Relaxed structures from a DFT study of interstitial C at the (103)[010] symmetric tilt grain boundary in C11b WSi2

They can include metastable forms and reference structures, such as a clean host or a free molecule. Learned potentials proposed many of the starting structures, and made any amorphous part.

A slab (CSi140W70), relaxed in r2SCAN with the first 15 atoms held:
211
Lattice="8.029 -6.1993 0 8.029 6.1993 0 0 0 39.41" pbc="T T F"
Si 8.028 -5.709 20.717
W 6.422 -3.69 20.716
W 9.634 -3.69 20.716
Si 4.816 -1.646 20.717
Si 8.028 -1.646 20.717
Si 11.24 -1.646 20.717
Si 3.211 0.49 20.717
Si 6.422 0.49 20.717
Si 9.634 0.49 20.717
Si 12.845 0.49 20.717
W 4.816 2.509 20.716
W 8.028 2.509 20.716
W 11.24 2.509 20.716
Si 6.422 4.553 20.717
Si 9.634 4.553 20.717
C 9.636 -3.434 5.605
Si 1.604 1.069 6.22
Si 3.323 -0.512 6.448
Si 7.921 5.685 6.447
Si 6.484 -0.485 6.466
Si 12.788 -0.486 6.466
Si 6.484 -4.466 6.559
W 8.152 -2.497 6.596
W 11.12 -2.498 6.597
Si 9.638 -0.328 6.558
Si 4.757 1.732 6.56
Si 7.964 1.703 6.57
Si 11.307 1.702 6.569
W 4.858 -2.509 6.67
W 6.386 3.689 6.669
W 9.637 3.663 6.653
Si 8.069 -4.167 8.525
Si 3.208 -2.091 8.549
W 14.441 -0.003 8.549
Si 3.174 2.033 8.526
Si 9.636 2.063 8.547
Si 8.035 4.108 8.548
Si 6.423 -2.081 8.569
Si 9.636 -2.076 8.575
Si 12.849 -2.082 8.568
W 1.607 -0.025 8.568
W 4.831 -0.003 8.55
W 8.032 -0.006 8.567
W 11.24 -0.006 8.568
Si 6.409 2.052 8.553
Si 12.862 2.051 8.552
Si 8.031 -5.79 10.561
W 6.437 -3.728 10.607
W 9.636 -3.72 10.607
Si 4.819 -1.665 10.59
Si 8.031 -1.666 10.596
Si 11.241 -1.666 10.596
Si 3.211 0.409 10.562
Si 6.424 0.419 10.578
Si 9.636 0.417 10.584
Si 12.848 0.419 10.577
W 4.806 2.471 10.607
W 8.026 2.472 10.616
W 11.245 2.472 10.616
Si 6.424 4.535 10.59
Si 9.635 4.531 10.588
Si 4.821 -3.304 12.6
Si 8.031 -3.303 12.605
Si 11.24 -3.303 12.605
W 3.214 -1.24 12.619
W 6.424 -1.241 12.62
W 9.636 -1.24 12.623
W 12.848 -1.242 12.62
Si 1.607 0.813 12.613
Si 4.813 0.819 12.616
Si 8.028 0.82 12.62
Si 11.243 0.82 12.62
Si 14.458 0.819 12.616
Si 6.421 2.896 12.6
Si 9.636 2.895 12.602
W 8.028 4.959 12.619
W 8.031 -4.95 14.644
Si 6.424 -2.89 14.647
Si 9.636 -2.891 14.648
Si 1.607 -0.811 14.624
Si 4.818 -0.81 14.625
Si 8.03 -0.809 14.627
Si 11.242 -0.809 14.628
Si 14.453 -0.81 14.625
W 3.211 1.25 14.644
W 6.423 1.249 14.643
W 12.848 1.249 14.643
W 9.636 1.25 14.645
Si 4.818 3.309 14.647
Si 8.029 3.31 14.647
Si 11.242 3.31 14.647
Si 6.425 -4.52 16.65
Si 9.636 -4.52 16.651
W 4.818 -2.459 16.666
W 8.03 -2.459 16.666
W 11.241 -2.459 16.666
Si 3.212 -0.404 16.666
Si 6.424 -0.404 16.666
Si 9.636 -0.404 16.666
Si 12.848 -0.404 16.666
Si 4.818 1.679 16.65
Si 8.029 1.68 16.65
Si 11.242 1.68 16.65
W 6.424 3.741 16.666
W 9.636 3.741 16.665
Si 8.03 5.795 16.666
Si 8.03 -4.114 18.688
Si 3.213 -2.033 18.689
Si 6.424 -2.033 18.689
Si 9.636 -2.033 18.689
Si 12.847 -2.033 18.689
W 1.607 0.024 18.678
W 4.819 0.024 18.678
W 8.03 0.024 18.678
W 11.242 0.024 18.678
W 14.454 0.024 18.678
Si 3.212 2.085 18.687
Si 6.424 2.086 18.687
Si 9.635 2.086 18.687
Si 12.847 2.086 18.687
Si 8.03 4.166 18.689
Si 8.027 -4.116 22.747
Si 3.209 -2.036 22.746
Si 6.421 -2.035 22.745
Si 9.632 -2.035 22.746
Si 12.844 -2.036 22.746
Si 3.209 2.084 22.747
Si 6.421 2.084 22.747
Si 9.633 2.083 22.747
Si 12.844 2.084 22.747
Si 8.027 4.164 22.745
W 1.602 0.022 22.754
W 4.813 0.022 22.754
W 8.025 0.022 22.754
W 11.236 0.023 22.754
W 14.448 0.022 22.754
Si 6.421 -4.52 24.784
Si 9.632 -4.52 24.784
W 4.815 -2.461 24.765
W 8.027 -2.461 24.765
W 11.238 -2.461 24.765
Si 3.209 -0.405 24.767
Si 6.421 -0.405 24.767
Si 9.632 -0.405 24.767
Si 12.844 -0.405 24.767
Si 4.815 1.679 24.784
Si 8.027 1.679 24.784
Si 11.238 1.679 24.784
W 6.421 3.739 24.765
W 9.633 3.739 24.765
Si 8.027 5.794 24.767
W 8.027 -4.952 26.793
Si 6.421 -2.892 26.789
Si 9.632 -2.892 26.789
Si 1.604 -0.814 26.805
Si 4.815 -0.814 26.805
Si 8.027 -0.814 26.805
Si 11.238 -0.814 26.805
Si 14.45 -0.814 26.805
W 3.209 1.248 26.793
W 6.421 1.248 26.793
W 9.632 1.248 26.793
W 12.844 1.248 26.793
Si 4.815 3.308 26.789
Si 8.027 3.308 26.789
Si 11.238 3.308 26.789
Si 4.816 -3.297 28.841
Si 8.027 -3.297 28.841
Si 11.239 -3.297 28.841
W 3.209 -1.237 28.794
W 6.421 -1.237 28.794
W 9.632 -1.237 28.794
W 12.844 -1.237 28.794
Si 1.604 0.827 28.817
Si 4.816 0.827 28.817
Si 8.027 0.827 28.817
Si 11.239 0.827 28.817
Si 14.45 0.827 28.817
Si 6.421 2.903 28.841
Si 9.633 2.903 28.841
W 8.027 4.962 28.794
Si 4.816 -1.659 30.849
Si 8.027 -1.659 30.849
Si 11.239 -1.659 30.849
Si 6.421 4.54 30.849
Si 9.633 4.54 30.849
Si 8.027 -5.804 30.852
W 6.421 -3.717 30.863
W 9.632 -3.717 30.863
Si 3.21 0.395 30.852
Si 6.422 0.396 30.851
Si 9.633 0.396 30.852
Si 12.845 0.395 30.852
W 4.815 2.483 30.863
W 8.027 2.483 30.863
W 11.238 2.483 30.863
W 1.606 -0.039 32.745
W 4.818 -0.04 32.745
W 8.029 -0.039 32.745
W 11.241 -0.039 32.745
W 14.452 -0.04 32.745
Si 3.205 -2.002 32.827
Si 6.417 -2.002 32.828
Si 9.629 -2.001 32.827
Si 12.84 -2.002 32.828
Si 8.023 4.198 32.827
Si 8.03 -4.215 32.918
Si 3.213 1.985 32.918
Si 6.424 1.984 32.918
Si 9.636 1.985 32.918
Si 12.848 1.984 32.918

A slab (CSi140W70), relaxed in r2SCAN with the first 15 atoms held:
211
Lattice="8.029 -6.1993 0 8.029 6.1993 0 0 0 39.41" pbc="T T F"
Si 8.028 -5.709 20.717
W 6.422 -3.69 20.716
W 9.634 -3.69 20.716
Si 4.816 -1.646 20.717
Si 8.028 -1.646 20.717
Si 11.24 -1.646 20.717
Si 3.211 0.49 20.717
Si 6.422 0.49 20.717
Si 9.634 0.49 20.717
Si 12.845 0.49 20.717
W 4.816 2.509 20.716
W 8.028 2.509 20.716
W 11.24 2.509 20.716
Si 6.422 4.553 20.717
Si 9.634 4.553 20.717
Si 6.147 -0.493 6.261
Si 9.918 -0.489 6.254
C 8.031 -0.096 6.343
Si 3.246 -0.506 6.491
Si 12.815 -0.509 6.495
Si 4.873 1.64 6.456
Si 11.183 1.64 6.454
Si 8.03 1.766 6.505
Si 8.032 5.711 6.489
Si 6.492 -4.453 6.601
Si 9.566 -4.453 6.599
W 4.81 -2.543 6.633
W 11.248 -2.541 6.633
W 8.032 -2.418 6.722
W 6.405 3.677 6.664
W 9.658 3.678 6.665
W 1.599 -0.005 8.55
W 14.462 -0.005 8.549
Si 3.232 2.029 8.537
Si 6.423 2.031 8.536
Si 9.638 2.031 8.537
Si 12.829 2.029 8.538
Si 8.031 -4.118 8.582
Si 3.213 -2.1 8.558
Si 6.385 -2.074 8.562
Si 9.675 -2.072 8.563
Si 12.847 -2.102 8.557
W 4.805 -0.017 8.553
W 8.029 -0.011 8.595
W 11.258 -0.018 8.554
Si 8.031 4.1 8.554
Si 8.03 -5.788 10.565
W 6.42 -3.722 10.612
W 9.64 -3.722 10.612
Si 4.814 -1.659 10.593
Si 8.03 -1.66 10.607
Si 11.246 -1.659 10.594
Si 3.211 0.416 10.569
Si 6.422 0.412 10.572
Si 9.637 0.412 10.572
Si 12.849 0.415 10.568
W 4.819 2.47 10.613
W 8.03 2.465 10.615
W 11.241 2.47 10.612
Si 6.426 4.531 10.589
Si 9.635 4.531 10.589
Si 4.813 -3.303 12.605
Si 8.03 -3.301 12.604
Si 11.247 -3.303 12.605
W 3.211 -1.242 12.619
W 6.417 -1.242 12.628
W 9.643 -1.242 12.628
W 12.85 -1.242 12.619
Si 1.606 0.819 12.615
Si 4.818 0.817 12.616
Si 8.03 0.815 12.618
Si 11.242 0.817 12.616
Si 14.454 0.819 12.615
Si 6.426 2.893 12.602
Si 9.634 2.893 12.602
W 8.03 4.958 12.618
W 8.03 -4.951 14.643
Si 6.423 -2.89 14.648
Si 9.636 -2.89 14.648
Si 1.606 -0.81 14.625
Si 4.817 -0.811 14.628
Si 8.03 -0.811 14.627
Si 11.243 -0.812 14.628
Si 14.454 -0.81 14.625
W 3.212 1.248 14.644
W 6.424 1.249 14.647
W 9.636 1.249 14.646
W 12.848 1.248 14.644
Si 4.82 3.308 14.647
Si 8.03 3.308 14.647
Si 11.24 3.308 14.647
Si 6.424 -4.52 16.65
Si 9.636 -4.52 16.65
W 4.817 -2.459 16.667
W 8.03 -2.459 16.668
W 11.243 -2.459 16.667
Si 3.212 -0.405 16.666
Si 6.424 -0.405 16.667
Si 9.636 -0.405 16.666
Si 12.848 -0.405 16.666
Si 4.818 1.679 16.65
Si 8.03 1.679 16.651
Si 11.241 1.679 16.65
W 6.424 3.741 16.667
W 9.635 3.741 16.667
Si 8.03 5.795 16.665
Si 8.03 -4.114 18.687
Si 3.212 -2.034 18.689
Si 6.424 -2.034 18.689
Si 9.635 -2.034 18.689
Si 12.847 -2.034 18.689
W 1.607 0.024 18.678
W 4.818 0.024 18.679
W 8.03 0.024 18.679
W 11.242 0.024 18.679
W 14.454 0.024 18.678
Si 3.212 2.085 18.687
Si 6.424 2.085 18.687
Si 9.635 2.085 18.687
Si 12.847 2.085 18.687
Si 8.03 4.166 18.689
Si 8.027 -4.116 22.746
Si 3.209 -2.035 22.745
Si 6.421 -2.035 22.745
Si 9.632 -2.035 22.745
Si 12.844 -2.035 22.745
Si 3.209 2.084 22.747
Si 6.421 2.084 22.747
Si 9.632 2.084 22.747
Si 12.844 2.084 22.747
Si 8.027 4.164 22.745
W 1.602 0.023 22.754
W 4.813 0.023 22.754
W 8.025 0.023 22.754
W 11.237 0.023 22.754
W 14.448 0.023 22.754
Si 6.421 -4.52 24.784
Si 9.632 -4.52 24.784
W 4.815 -2.461 24.765
W 8.027 -2.461 24.765
W 11.238 -2.461 24.765
Si 3.209 -0.405 24.767
Si 6.421 -0.405 24.767
Si 9.632 -0.405 24.767
Si 12.844 -0.405 24.767
Si 4.815 1.68 24.784
Si 8.027 1.68 24.784
Si 11.238 1.68 24.784
W 6.421 3.739 24.765
W 9.632 3.739 24.765
Si 8.027 5.794 24.767
W 8.027 -4.952 26.792
Si 6.421 -2.892 26.789
Si 9.632 -2.892 26.789
Si 1.604 -0.814 26.805
Si 4.815 -0.814 26.805
Si 8.027 -0.814 26.805
Si 11.238 -0.814 26.805
Si 14.45 -0.814 26.805
W 3.209 1.248 26.792
W 6.421 1.248 26.792
W 9.632 1.248 26.792
W 12.844 1.248 26.792
Si 4.815 3.308 26.789
Si 8.027 3.308 26.789
Si 11.238 3.308 26.789
Si 4.816 -3.296 28.841
Si 8.027 -3.296 28.841
Si 11.239 -3.296 28.841
W 3.209 -1.237 28.793
W 6.421 -1.237 28.793
W 9.632 -1.237 28.793
W 12.844 -1.237 28.793
Si 1.604 0.827 28.817
Si 4.816 0.827 28.817
Si 8.027 0.827 28.817
Si 11.239 0.827 28.817
Si 14.45 0.827 28.817
Si 6.421 2.903 28.841
Si 9.633 2.903 28.841
W 8.027 4.963 28.793
Si 4.816 -1.659 30.848
Si 8.027 -1.659 30.848
Si 11.239 -1.659 30.848
Si 6.421 4.54 30.849
Si 9.633 4.54 30.848
Si 8.028 -5.804 30.851
W 6.421 -3.717 30.862
W 9.632 -3.717 30.863
Si 3.21 0.396 30.851
Si 6.422 0.396 30.851
Si 9.633 0.396 30.851
Si 12.845 0.396 30.851
W 4.815 2.483 30.862
W 8.027 2.483 30.863
W 11.238 2.483 30.863
W 1.606 -0.039 32.744
W 4.818 -0.039 32.744
W 8.029 -0.039 32.744
W 11.241 -0.039 32.744
W 14.452 -0.039 32.744
Si 3.205 -2.001 32.826
Si 6.417 -2.002 32.827
Si 9.628 -2.001 32.826
Si 12.84 -2.002 32.827
Si 8.023 4.198 32.826
Si 8.03 -4.215 32.917
Si 3.213 1.985 32.917
Si 6.424 1.985 32.917
Si 9.636 1.985 32.917
Si 12.848 1.985 32.917
